Relaxed structures from a DFT study of SiHMe3 adsorbed on bare TiN(111), ending in Ti

They can include metastable forms and reference structures, such as a clean host or a free molecule. Learned potentials proposed many of the starting structures, and made any amorphous part.

A slab (C3H10N36O12SiTi48), relaxed in vdW-DF2 with the first 48 atoms held:
110
Lattice="10.6041 0 0 -5.3021 9.1834 0 0 0 29.7192" pbc="T T F"
O 1.768 0 5.124
O 7.069 0 5.124
O -0.883 1.531 5.124
O 4.418 1.531 5.124
O 1.768 3.061 5.124
O 7.069 3.061 5.124
O -0.883 4.592 5.124
O 4.418 4.592 5.124
O -3.535 6.122 5.124
O 1.768 6.122 5.124
O -0.883 7.653 5.124
O 4.418 7.653 5.124
Ti 3.534 0 6.098
Ti 8.837 0 6.098
Ti 0.883 1.531 6.098
Ti 6.186 1.531 6.098
Ti -1.768 3.061 6.098
Ti 3.534 3.061 6.098
Ti 0.883 4.592 6.098
Ti 6.186 4.592 6.098
Ti -1.768 6.122 6.098
Ti 3.534 6.122 6.098
Ti -4.418 7.653 6.098
Ti 0.883 7.653 6.098
N 0 0 7.348
N 5.302 0 7.348
N 2.651 1.531 7.348
N 7.953 1.531 7.348
N 0 3.061 7.348
N 5.302 3.061 7.348
N -2.651 4.592 7.348
N 2.651 4.592 7.348
N 0 6.122 7.348
N 5.302 6.122 7.348
N -2.651 7.653 7.348
N 2.651 7.653 7.348
Ti 1.768 0 8.597
Ti 7.069 0 8.597
Ti -0.883 1.531 8.597
Ti 4.418 1.531 8.597
Ti 1.768 3.061 8.597
Ti 7.069 3.061 8.597
Ti -0.883 4.592 8.597
Ti 4.418 4.592 8.597
Ti -3.535 6.122 8.597
Ti 1.768 6.122 8.597
Ti -0.883 7.653 8.597
Ti 4.418 7.653 8.597
N 3.537 0.004 9.862
N 8.832 0.003 9.862
N 0.885 1.537 9.861
N 6.184 1.535 9.868
N -1.764 3.06 9.863
N 3.537 3.063 9.867
N 0.886 4.591 9.867
N 6.187 4.593 9.864
N -1.762 6.124 9.864
N 3.535 6.124 9.864
N -4.415 7.654 9.859
N 0.883 7.654 9.863
Ti 10.594 0.007 11.101
Ti 2.65 1.532 11.139
Ti 7.951 1.532 11.148
Ti 0.003 3.049 11.144
Ti 5.308 3.076 11.149
Ti -2.647 4.593 11.117
Ti 2.66 4.596 11.138
Ti 0.001 6.122 11.146
Ti 5.3 6.118 11.132
Ti -2.638 7.655 11.119
Ti 2.644 7.65 11.135
Ti -0.013 9.182 11.126
N 1.772 0.04 12.347
N 7.062 0.003 12.389
N 4.419 1.535 12.399
N 9.713 1.531 12.389
N 1.771 3.073 12.402
N 7.074 3.067 12.389
N -0.871 4.59 12.394
N 4.412 4.604 12.4
N 1.776 6.111 12.4
N 7.08 6.1 12.378
N -0.862 7.651 12.384
N 4.397 7.654 12.383
Ti -4.385 7.692 13.432
Ti 8.885 0.023 13.529
Ti 0.87 1.508 13.55
Ti 6.183 1.508 13.527
Ti 3.521 3.042 13.53
Ti -1.788 3.109 13.52
Ti 0.887 4.608 13.523
Ti 6.187 4.572 13.535
Ti 3.544 6.114 13.531
Ti -1.787 6.155 13.545
Ti 0.912 7.672 13.523
Ti -1.775 9.138 13.576
H 2.648 1.527 14.512
H 7.937 4.588 14.513
H 0.014 9.178 14.517
C -2.807 7.568 15.226
C 5.26 9.045 15.21
H 4.219 9.104 15.613
H 0.516 0.666 15.732
H -2.23 6.723 15.661
H -2.425 8.47 15.742
Si 5.929 7.3 15.789
C 5.646 6.809 17.593
H 6.101 5.837 17.794
H 4.576 6.737 17.8
H 6.086 7.551 18.265
